Relaxed point defects in BiNbO4 (Pnna)

Each is one defect in a periodic cell, named by the atoms that it adds and removes. Nearby atoms may have rearranged, and its site needn't be the most stable one. Unless it was free, the lattice is the bulk crystal's, which may come from another functional.

One interstitial Ni atom (Bi16Nb16NiO64, charge +2, atomic moments summing to 1.9 μB), loosely relaxed in r2SCAN:
97
Lattice="11.4203 0 0 5.7101 0 -10.0313 0 11.728 0" pbc="T T T"
O 7.654 3.626 -9.97
O 13.385 3.63 -9.973
O 9.326 8.06 -10.007
O 12.21 8.093 -10.019
O 10.947 10.543 -9.653
O 9.031 1.137 -9.604
O 14.665 1.145 -9.627
O 16.709 10.583 -9.576
Bi 7.211 11.623 -8.864
Bi 12.783 11.69 -8.917
Ni 6.181 2.932 -8.79
Nb 9.43 2.919 -8.787
Nb 14.935 2.916 -8.784
Nb 10.542 8.78 -8.775
Nb 16.295 8.781 -8.776
Bi 7.247 5.957 -8.692
Bi 12.824 5.879 -8.642
O 9.062 4.712 -7.964
O 14.701 4.71 -7.952
O 5.326 7 -7.971
O 10.984 7.037 -7.895
O 7.667 2.247 -7.589
O 6.561 9.462 -7.558
O 12.259 9.495 -7.585
O 4.845 2.234 -7.518
O 10.588 2.249 -7.486
O 13.424 2.227 -7.548
O 9.384 9.499 -7.477
O 15.138 9.464 -7.456
O 6.17 4.533 -7.375
O 11.886 4.702 -7.096
O 8.124 6.994 -7.054
O 13.866 7.013 -7.124
Bi 4.313 5.864 -6.476
Bi 10.008 5.84 -6.386
Nb 13.416 8.777 -6.293
Nb 12.253 2.933 -6.235
Nb 7.724 8.784 -6.241
Bi 4.287 11.661 -6.151
Bi 9.983 0.001 -6.128
Nb 6.57 2.925 -6.102
O 11.866 1.145 -5.433
O 6.197 1.154 -5.405
O 13.848 10.548 -5.442
O 8.121 10.559 -5.392
O 4.953 3.67 -5.086
O 10.62 3.615 -5.027
O 13.469 3.6 -4.965
O 7.824 3.691 -4.993
O 3.645 8.062 -5.006
O 6.51 8.096 -4.984
O 9.365 8.086 -5.011
O 12.226 8.09 -5.017
O 3.319 1.169 -4.66
O 9.008 1.181 -4.599
O 5.264 10.562 -4.587
O 10.976 10.556 -4.622
Bi 12.845 11.675 -3.927
Nb 3.741 2.913 -3.808
Nb 4.855 8.765 -3.765
Nb 10.567 8.793 -3.754
Bi 7.139 11.664 -3.85
Nb 9.45 2.917 -3.73
Bi 12.894 5.904 -3.678
Bi 7.178 5.895 -3.601
O 3.334 4.673 -2.944
O 9.064 4.683 -2.88
O 5.307 7.024 -2.892
O 11.016 7.018 -2.927
O 4.965 2.225 -2.569
O 6.569 9.498 -2.556
O 12.274 9.489 -2.591
O 2.168 2.157 -2.491
O 10.712 2.162 -2.507
O 7.811 2.254 -2.517
O 3.713 9.471 -2.439
O 9.417 9.502 -2.444
O 11.925 4.68 -2.151
O 6.182 4.692 -2.114
O 2.435 7.007 -2.116
O 8.165 7.018 -2.069
Nb 0.869 2.912 -1.431
Bi 4.308 5.827 -1.403
Bi 10.035 5.895 -1.379
Nb 6.549 2.904 -1.287
Nb 2.015 8.782 -1.292
Nb 7.707 8.788 -1.242
Bi 4.263 11.718 -1.144
Bi 9.986 11.689 -1.058
O 6.154 1.137 -0.451
O 2.39 10.572 -0.456
O 8.135 10.554 -0.386
O 0.447 1.322 -0.163
O 4.841 3.586 -0.101
O 10.539 3.605 -0.046
O 0.8 8.119 -0.015
O 9.374 8.096 -0.001

One interstitial Ni atom (Bi16Nb16NiO64, charge +4), loosely relaxed in r2SCAN:
97
Lattice="11.4203 0 0 5.7101 0 -10.0313 0 11.728 0" pbc="T T T"
O 6.211 1.483 -10.004
O 9.316 8.102 -10.022
O 12.21 8.111 -10.002
O 16.364 3.627 -9.931
O 7.575 3.653 -9.891
O 10.941 10.571 -9.652
O 9.048 1.167 -9.597
O 14.651 1.171 -9.638
O 16.717 10.645 -9.529
Bi 12.76 11.718 -8.913
Nb 9.443 2.948 -8.785
Nb 14.797 2.94 -8.775
Ni 6.24 2.955 -8.789
Nb 10.525 8.809 -8.778
Nb 16.3 8.81 -8.777
Bi 7.265 11.621 -8.811
Bi 7.275 6.013 -8.749
Bi 12.776 5.909 -8.648
O 9.062 4.74 -7.986
O 5.316 6.993 -8.01
O 14.665 4.733 -7.949
O 10.964 7.065 -7.89
O 4.944 2.274 -7.653
O 7.579 2.259 -7.68
O 6.213 4.427 -7.56
O 12.227 9.533 -7.557
O 13.45 2.243 -7.526
O 10.558 2.27 -7.455
O 6.531 9.456 -7.52
O 9.346 9.509 -7.491
O 15.129 9.478 -7.448
O 11.873 4.706 -7.099
O 13.842 7.045 -7.143
O 8.085 6.981 -7.031
Bi 4.238 5.961 -6.494
Bi 9.979 5.875 -6.384
Nb 13.391 8.806 -6.29
Nb 12.207 2.969 -6.189
Nb 7.719 8.791 -6.225
Bi 4.265 11.631 -6.158
Bi 9.998 0.009 -6.121
Nb 6.514 2.933 -6.066
O 11.888 1.149 -5.446
O 6.243 1.156 -5.448
O 13.871 10.541 -5.411
O 8.143 10.556 -5.377
O 4.938 3.674 -5.135
O 10.641 3.614 -4.985
O 13.465 3.61 -4.968
O 7.841 3.684 -5.036
O 3.654 8.024 -5.023
O 9.38 8.08 -5.018
O 12.238 8.088 -4.993
O 6.524 8.103 -4.942
O 3.336 1.181 -4.645
O 9.045 1.181 -4.569
O 5.28 10.562 -4.623
O 11.004 10.554 -4.643
Bi 12.849 11.677 -3.919
Nb 3.704 2.937 -3.81
Nb 4.84 8.782 -3.776
Nb 10.55 8.826 -3.751
Bi 7.148 11.646 -3.848
Nb 9.407 2.94 -3.723
Bi 12.878 5.984 -3.685
Bi 7.16 5.946 -3.612
O 3.346 4.715 -2.981
O 9.061 4.706 -2.885
O 5.316 7.07 -2.87
O 11.007 7.058 -2.895
O 4.951 2.274 -2.572
O 7.768 2.278 -2.564
O 12.251 9.521 -2.594
O 2.149 2.213 -2.48
O 3.691 9.516 -2.474
O 6.543 9.542 -2.543
O 9.385 9.569 -2.467
O 10.664 2.199 -2.424
O 6.173 4.729 -2.114
O 11.95 4.729 -2.111
O 2.428 7.054 -2.125
O 8.161 7.062 -2.087
Nb 12.222 2.96 -1.474
Bi 4.297 5.861 -1.417
Bi 9.992 5.963 -1.37
Nb 6.514 2.927 -1.332
Nb 2.01 8.831 -1.304
Nb 7.679 8.811 -1.243
Bi 4.261 0.016 -1.15
Bi 9.935 11.642 -1.04
O 2.368 10.642 -0.493
O 6.158 1.186 -0.446
O 8.124 10.574 -0.378
O 4.851 3.617 -0.096
O 7.75 3.671 -0.022
O 9.393 8.144 -0.033
O 0.804 8.187 -0.005

One interstitial Ni atom (Bi16Nb16NiO64), loosely relaxed in r2SCAN:
97
Lattice="11.4203 0 0 5.7101 0 -10.0313 0 11.728 0" pbc="T T T"
O 7.712 3.7 -10.015
O 13.416 3.664 -9.962
O 9.296 8.144 -9.956
O 15.018 8.12 -9.996
O 8.958 1.199 -9.807
O 14.729 1.23 -9.706
O 16.637 10.596 -9.612
O 10.749 10.7 -9.475
Bi 7.119 11.724 -8.974
Nb 9.35 2.973 -8.88
Bi 12.954 0.045 -8.767
Nb 15.156 2.944 -8.815
Nb 16.26 8.798 -8.778
Bi 7.164 5.889 -8.662
Nb 10.553 8.78 -8.735
Ni 10.467 0.675 -8.562
Bi 12.885 5.839 -8.639
O 9.057 4.744 -7.983
O 14.737 4.714 -7.94
O 5.28 7.034 -7.94
O 10.985 7.034 -7.909
O 4.937 2.236 -7.566
O 7.781 2.248 -7.602
O 10.667 2.298 -7.597
O 6.56 9.507 -7.582
O 12.257 9.522 -7.569
O 13.505 2.195 -7.549
O 15.131 9.479 -7.429
O 9.429 9.465 -7.342
O 6.175 4.697 -7.163
O 11.909 4.703 -7.121
O 8.116 7.004 -7.086
O 13.857 7.026 -7.116
Bi 10.012 5.834 -6.398
Bi 4.32 5.857 -6.418
Nb 6.582 2.922 -6.304
Nb 12.289 2.907 -6.268
Nb 7.691 8.78 -6.271
Nb 13.402 8.779 -6.275
Bi 4.263 11.702 -6.151
Bi 9.94 11.619 -6.133
O 6.172 1.141 -5.488
O 11.85 1.151 -5.441
O 13.81 10.557 -5.423
O 8.057 10.505 -5.335
O 4.899 3.604 -5.106
O 10.595 3.606 -5.12
O 7.758 3.633 -5.025
O 13.467 3.621 -4.989
O 9.308 8.033 -4.964
O 3.597 8.085 -4.972
O 6.442 8.089 -5.028
O 12.182 8.056 -5.046
O 3.288 1.151 -4.624
O 8.978 1.155 -4.586
O 10.994 10.51 -4.607
O 5.204 10.58 -4.585
Bi 7.09 0.018 -3.887
Bi 12.814 11.711 -3.916
Nb 3.744 2.909 -3.79
Nb 9.428 2.906 -3.798
Nb 4.863 8.761 -3.777
Nb 10.552 8.754 -3.762
Bi 7.181 5.865 -3.621
Bi 12.892 5.864 -3.642
O 9.058 4.723 -2.964
O 3.349 4.691 -2.938
O 5.293 7.025 -2.909
O 11.018 7.013 -2.911
O 4.956 2.182 -2.557
O 6.549 9.526 -2.59
O 12.28 9.46 -2.598
O 2.093 2.247 -2.523
O 10.656 2.24 -2.536
O 7.807 2.295 -2.528
O 3.741 9.474 -2.4
O 9.421 9.465 -2.436
O 11.882 4.692 -2.151
O 6.175 4.68 -2.139
O 2.432 7.005 -2.084
O 8.106 7.017 -2.054
Bi 4.343 5.803 -1.407
Bi 10.009 5.843 -1.407
Nb 0.857 2.927 -1.297
Nb 1.994 8.769 -1.28
Nb 7.701 8.835 -1.266
Bi 4.276 11.606 -1.267
Nb 6.581 2.887 -1.238
Bi 9.96 11.717 -1.151
O 6.221 1.118 -0.452
O 2.365 10.611 -0.516
O 8.087 10.598 -0.462
O 0.42 1.184 -0.433
O 4.85 3.623 -0.147
O 10.59 3.667 -0.087
O 0.764 8.137 -0.007
O 6.424 8.254 0

One interstitial Ni atom (Bi16Nb16NiO64, charge -2), loosely relaxed in r2SCAN:
97
Lattice="11.4203 0 0 5.7101 0 -10.0313 0 11.728 0" pbc="T T T"
O 6.544 8.1 -9.986
O 7.756 3.621 -9.932
O 10.635 3.572 -9.938
O 13.48 3.642 -9.943
O 10.999 10.539 -9.675
O 16.673 10.555 -9.66
O 14.734 1.135 -9.641
O 9.043 1.137 -9.54
Bi 12.858 11.683 -8.977
Ni 10.436 5.185 -8.93
Bi 7.148 11.719 -8.909
Nb 15.143 2.917 -8.783
Bi 12.947 5.839 -8.813
Nb 10.561 8.737 -8.8
Nb 16.257 8.785 -8.83
Nb 9.35 2.934 -8.622
Bi 7.178 5.885 -8.583
O 10.859 6.911 -8.226
O 14.842 4.671 -7.932
O 5.243 7.028 -7.942
O 8.967 4.693 -7.672
O 12.176 9.345 -7.57
O 6.457 9.531 -7.561
O 9.326 9.541 -7.605
O 15.037 9.482 -7.574
O 4.954 2.229 -7.533
O 7.728 2.169 -7.504
O 13.542 2.162 -7.501
O 10.584 2.227 -7.367
O 12.088 4.612 -7.244
O 8.147 7.121 -7.153
O 13.791 6.978 -7.065
O 6.213 4.759 -7.011
Bi 4.278 5.878 -6.381
Nb 12.311 2.977 -6.318
Nb 13.443 8.756 -6.294
Nb 7.697 8.882 -6.314
Bi 4.262 0.02 -6.155
Bi 10.054 0.059 -6.156
Nb 6.53 2.928 -6.235
Bi 9.708 5.981 -5.841
O 8.115 10.628 -5.466
O 13.818 10.591 -5.492
O 6.127 1.17 -5.406
O 11.882 1.174 -5.389
O 4.861 3.594 -5.076
O 3.723 8.109 -5.121
O 9.433 8.241 -5.131
O 10.606 3.711 -4.989
O 6.574 8.094 -5.02
O 7.716 3.545 -4.917
O 13.448 3.621 -4.941
O 12.313 8.164 -4.914
O 5.285 10.586 -4.674
O 3.323 1.153 -4.589
O 9.043 1.165 -4.617
O 11 10.594 -4.627
Bi 12.892 0.012 -3.915
Bi 7.276 5.823 -3.92
Bi 7.122 11.725 -3.898
Nb 4.843 8.824 -3.772
Nb 10.617 8.849 -3.778
Nb 9.451 2.895 -3.729
Nb 3.705 2.955 -3.726
Bi 12.845 5.835 -3.692
O 10.878 6.942 -3.094
O 3.315 4.716 -2.939
O 5.268 7.194 -2.862
O 8.954 4.611 -2.82
O 3.577 9.574 -2.598
O 6.536 9.593 -2.623
O 2.085 2.231 -2.484
O 7.805 2.172 -2.478
O 10.676 2.209 -2.493
O 4.922 2.257 -2.462
O 9.388 9.539 -2.531
O 12.156 9.503 -2.492
O 8.148 7.045 -2.255
O 2.316 7.072 -2.171
O 11.897 4.708 -2.104
O 6.149 4.69 -2.007
Bi 9.977 5.881 -1.447
Bi 4.32 5.962 -1.395
Nb 7.706 8.773 -1.382
Nb 6.585 2.99 -1.267
Nb 2.005 8.802 -1.267
Nb 0.876 2.946 -1.218
Bi 9.995 11.719 -1.15
Bi 4.294 0.047 -1.085
O 8.128 10.559 -0.488
O 0.467 1.169 -0.396
O 6.156 1.176 -0.384
O 2.388 10.597 -0.436
O 3.693 8.153 -0.184
O 10.608 3.604 -0.069
O 6.535 8.132 -0.094
O 9.38 8.101 -0.105

One interstitial Ni atom (Bi16Nb16NiO64, charge -1, atomic moments summing to 0.8 μB), loosely relaxed in r2SCAN:
97
Lattice="11.4203 0 0 5.7101 0 -10.0313 0 11.728 0" pbc="T T T"
O 10.637 3.588 -9.984
O 13.475 3.658 -9.966
O 6.547 8.095 -9.99
O 7.757 3.617 -9.943
O 10.995 10.544 -9.666
O 16.683 10.559 -9.658
O 9.046 1.135 -9.573
O 14.728 1.145 -9.642
Ni 10.442 5.195 -8.974
Bi 12.858 11.704 -8.955
Bi 7.151 11.717 -8.914
Nb 15.153 2.916 -8.776
Bi 12.941 5.825 -8.794
Nb 10.551 8.756 -8.801
Nb 16.258 8.797 -8.814
Nb 9.358 2.915 -8.661
Bi 7.145 5.882 -8.604
O 10.788 6.901 -8.127
O 14.805 4.662 -7.917
O 5.239 7.024 -7.949
O 8.968 4.685 -7.728
O 12.167 9.345 -7.568
O 6.468 9.525 -7.558
O 9.321 9.52 -7.6
O 15.037 9.488 -7.567
O 4.941 2.22 -7.518
O 7.742 2.174 -7.518
O 13.514 2.18 -7.532
O 10.595 2.228 -7.407
O 12.017 4.661 -7.178
O 6.182 4.726 -7.061
O 13.795 6.985 -7.063
O 8.11 7.079 -7.126
Bi 4.271 5.875 -6.391
Nb 12.314 2.979 -6.311
Nb 13.431 8.76 -6.288
Nb 7.695 8.866 -6.302
Bi 4.271 0.025 -6.15
Nb 6.554 2.937 -6.239
Bi 10.049 0.062 -6.146
Bi 9.803 5.983 -6.037
O 13.817 10.59 -5.489
O 6.146 1.171 -5.408
O 11.876 1.182 -5.395
O 8.129 10.605 -5.446
O 4.897 3.612 -5.051
O 3.715 8.118 -5.111
O 9.432 8.168 -5.132
O 13.474 3.619 -4.96
O 10.63 3.697 -5.009
O 6.562 8.125 -5.009
O 7.746 3.579 -4.944
O 12.287 8.139 -4.932
O 5.286 10.586 -4.656
O 3.328 1.158 -4.59
O 9.039 1.173 -4.614
O 10.994 10.586 -4.627
Bi 7.14 0 -3.901
Bi 12.885 0.012 -3.92
Nb 9.461 2.925 -3.75
Nb 4.853 8.829 -3.789
Nb 10.595 8.838 -3.775
Nb 3.715 2.957 -3.732
Bi 7.189 5.843 -3.726
Bi 12.843 5.839 -3.676
O 10.911 6.981 -3.023
O 3.306 4.712 -2.933
O 8.999 4.662 -2.865
O 5.314 7.112 -2.944
O 3.61 9.539 -2.574
O 6.519 9.562 -2.576
O 2.081 2.231 -2.495
O 7.801 2.212 -2.49
O 10.663 2.225 -2.492
O 4.922 2.258 -2.455
O 9.358 9.521 -2.541
O 12.162 9.502 -2.505
O 8.135 7.036 -2.174
O 2.343 7.072 -2.174
O 6.179 4.706 -2.093
O 11.899 4.713 -2.091
Bi 10.001 5.882 -1.415
Bi 4.294 5.988 -1.404
Nb 6.584 2.968 -1.266
Nb 1.993 8.808 -1.27
Nb 7.699 8.793 -1.32
Nb 0.878 2.942 -1.23
Bi 4.299 0.029 -1.106
Bi 10.004 0.003 -1.143
O 8.13 10.563 -0.456
O 0.46 1.167 -0.399
O 6.172 1.171 -0.399
O 2.399 10.59 -0.443
O 3.699 8.136 -0.177
O 10.613 3.613 -0.054
O 9.389 8.113 -0.095
O 6.525 8.098 -0.048

One interstitial Ni atom (Bi16Nb16NiO64, charge +1, atomic moments summing to 1 μB), loosely relaxed in r2SCAN:
97
Lattice="11.4203 0 0 5.7101 0 -10.0313 0 11.728 0" pbc="T T T"
O 7.663 3.517 -10.002
O 13.451 3.619 -10.004
O 6.515 8.068 -9.993
O 12.225 8.073 -9.998
O 16.674 10.53 -9.672
O 9.023 1.131 -9.58
O 14.764 1.12 -9.597
O 10.986 10.548 -9.64
Bi 7.11 11.679 -8.962
Bi 12.845 11.693 -8.907
Ni 6.184 2.928 -8.783
Nb 9.429 2.928 -8.779
Nb 15.002 2.929 -8.781
Nb 10.54 8.793 -8.786
Nb 16.248 8.792 -8.784
Bi 12.84 5.894 -8.659
Bi 7.105 5.906 -8.604
O 9.022 4.728 -7.992
O 14.766 4.74 -7.978
O 10.984 7.04 -7.92
O 5.254 7.057 -7.883
O 13.445 2.245 -7.571
O 7.664 2.339 -7.561
O 6.504 9.524 -7.557
O 10.578 2.246 -7.47
O 4.882 2.306 -7.451
O 9.364 9.508 -7.51
O 12.212 9.518 -7.549
O 15.064 9.52 -7.521
O 11.876 4.705 -7.127
O 13.812 7.046 -7.135
O 8.138 7.062 -7.143
O 6.205 4.821 -6.942
Bi 4.255 5.893 -6.374
Bi 9.982 5.868 -6.433
Nb 12.272 2.947 -6.252
Nb 7.695 8.816 -6.28
Nb 13.405 8.805 -6.287
Bi 10.006 -0.001 -6.144
Nb 6.535 2.989 -6.115
Bi 4.307 11.706 -6.136
O 6.18 1.185 -5.377
O 11.889 1.161 -5.432
O 8.127 10.575 -5.427
O 13.853 10.574 -5.443
O 3.676 8.102 -5.069
O 9.377 8.099 -5.053
O 10.638 3.634 -5.037
O 13.492 3.634 -5.009
O 4.927 3.665 -5.002
O 6.528 8.101 -4.997
O 12.239 8.12 -4.983
O 7.805 3.668 -4.936
O 3.327 1.17 -4.643
O 9.011 1.182 -4.637
O 5.277 10.571 -4.596
O 10.969 10.576 -4.594
Bi 7.162 11.711 -3.881
Bi 12.862 11.703 -3.911
Nb 9.431 2.943 -3.779
Nb 4.848 8.791 -3.765
Nb 10.557 8.791 -3.774
Nb 3.72 2.912 -3.749
Bi 12.868 5.877 -3.654
Bi 7.149 5.88 -3.621
O 3.299 4.676 -2.904
O 9.038 4.686 -2.893
O 5.259 7.009 -2.932
O 10.986 7.014 -2.931
O 2.099 2.187 -2.59
O 4.925 2.215 -2.492
O 7.779 2.22 -2.53
O 10.631 2.181 -2.524
O 3.656 9.473 -2.489
O 6.516 9.469 -2.534
O 9.375 9.467 -2.471
O 12.225 9.49 -2.522
O 11.886 4.665 -2.165
O 6.169 4.687 -2.11
O 2.406 7.004 -2.1
O 8.131 7.001 -2.078
Nb 0.823 2.87 -1.418
Bi 4.287 5.858 -1.391
Bi 10.01 5.881 -1.394
Nb 6.564 2.91 -1.282
Nb 1.985 8.771 -1.255
Nb 7.696 8.782 -1.248
Bi 9.973 11.693 -1.158
Bi 4.28 11.721 -1.102
O 0.499 1.03 -0.594
O 6.173 1.147 -0.413
O 2.436 10.518 -0.386
O 8.112 10.532 -0.391
O 10.595 3.546 -0.082
O 4.874 3.599 -0.056
O 3.664 8.067 -0.032
O 9.364 8.054 -0.018

One interstitial Ni atom (Bi16Nb16NiO64, charge +3, atomic moments summing to 1 μB), loosely relaxed in r2SCAN:
97
Lattice="11.4203 0 0 5.7101 0 -10.0313 0 11.728 0" pbc="T T T"
O 16.348 3.575 -9.956
O 6.525 8.131 -10.023
O 12.229 8.088 -9.994
O 7.576 3.584 -9.911
O 10.966 10.543 -9.66
O 9.039 1.14 -9.594
O 14.682 1.144 -9.626
O 16.721 10.578 -9.574
Bi 7.223 11.608 -8.863
Bi 12.793 11.678 -8.917
Ni 6.228 2.927 -8.785
Nb 9.426 2.928 -8.782
Nb 14.838 2.927 -8.778
Nb 10.53 8.791 -8.785
Nb 16.276 8.791 -8.781
Bi 7.219 5.978 -8.699
Bi 12.791 5.909 -8.647
O 9.04 4.72 -7.984
O 14.684 4.717 -7.951
O 5.302 7.01 -7.976
O 10.968 7.046 -7.896
O 7.576 2.271 -7.656
O 4.924 2.28 -7.613
O 12.22 9.507 -7.554
O 13.433 2.226 -7.543
O 6.516 9.461 -7.523
O 9.342 9.507 -7.52
O 15.097 9.489 -7.488
O 10.543 2.258 -7.444
O 6.176 4.567 -7.345
O 11.868 4.696 -7.104
O 8.11 7.007 -7.068
O 13.848 7.03 -7.142
Bi 4.285 5.895 -6.474
Bi 9.974 5.861 -6.398
Nb 13.399 8.781 -6.29
Nb 12.223 2.952 -6.211
Nb 7.714 8.793 -6.239
Bi 4.281 11.64 -6.157
Bi 10.003 0 -6.131
Nb 6.519 2.964 -6.071
O 11.883 1.145 -5.436
O 6.215 1.17 -5.428
O 13.864 10.542 -5.435
O 8.141 10.559 -5.398
O 4.939 3.669 -5.083
O 10.65 3.616 -4.984
O 13.474 3.6 -4.982
O 7.849 3.683 -5.023
O 3.67 8.062 -5.049
O 9.392 8.079 -5.049
O 12.246 8.076 -4.987
O 6.538 8.09 -4.948
O 3.333 1.166 -4.652
O 9.032 1.18 -4.597
O 10.997 10.549 -4.633
O 5.284 10.559 -4.619
Bi 7.157 11.673 -3.866
Bi 12.854 11.663 -3.926
Nb 3.705 2.913 -3.791
Nb 4.845 8.778 -3.776
Nb 10.553 8.803 -3.76
Nb 9.412 2.939 -3.739
Bi 12.861 5.918 -3.67
Bi 7.145 5.922 -3.605
O 3.321 4.68 -2.951
O 9.044 4.686 -2.881
O 5.289 7.038 -2.891
O 10.992 7.027 -2.907
O 7.759 2.254 -2.567
O 12.238 9.5 -2.569
O 2.138 2.181 -2.512
O 4.938 2.236 -2.549
O 10.646 2.177 -2.452
O 3.675 9.491 -2.487
O 6.527 9.518 -2.53
O 9.373 9.507 -2.485
O 6.162 4.702 -2.11
O 11.92 4.682 -2.114
O 2.418 7.019 -2.126
O 8.144 7.031 -2.082
Nb 12.224 2.895 -1.463
Bi 4.286 5.853 -1.406
Bi 9.986 5.94 -1.372
Nb 6.522 2.908 -1.319
Nb 2.003 8.793 -1.294
Nb 7.69 8.806 -1.246
Bi 4.273 11.723 -1.138
Bi 10.003 11.689 -1.055
O 2.41 10.572 -0.458
O 6.167 1.155 -0.44
O 8.149 10.547 -0.38
O 0.466 1.287 -0.189
O 4.847 3.585 -0.084
O 7.739 3.641 -0.012
O 3.639 8.064 -0.017
O 9.393 8.085 -0.04
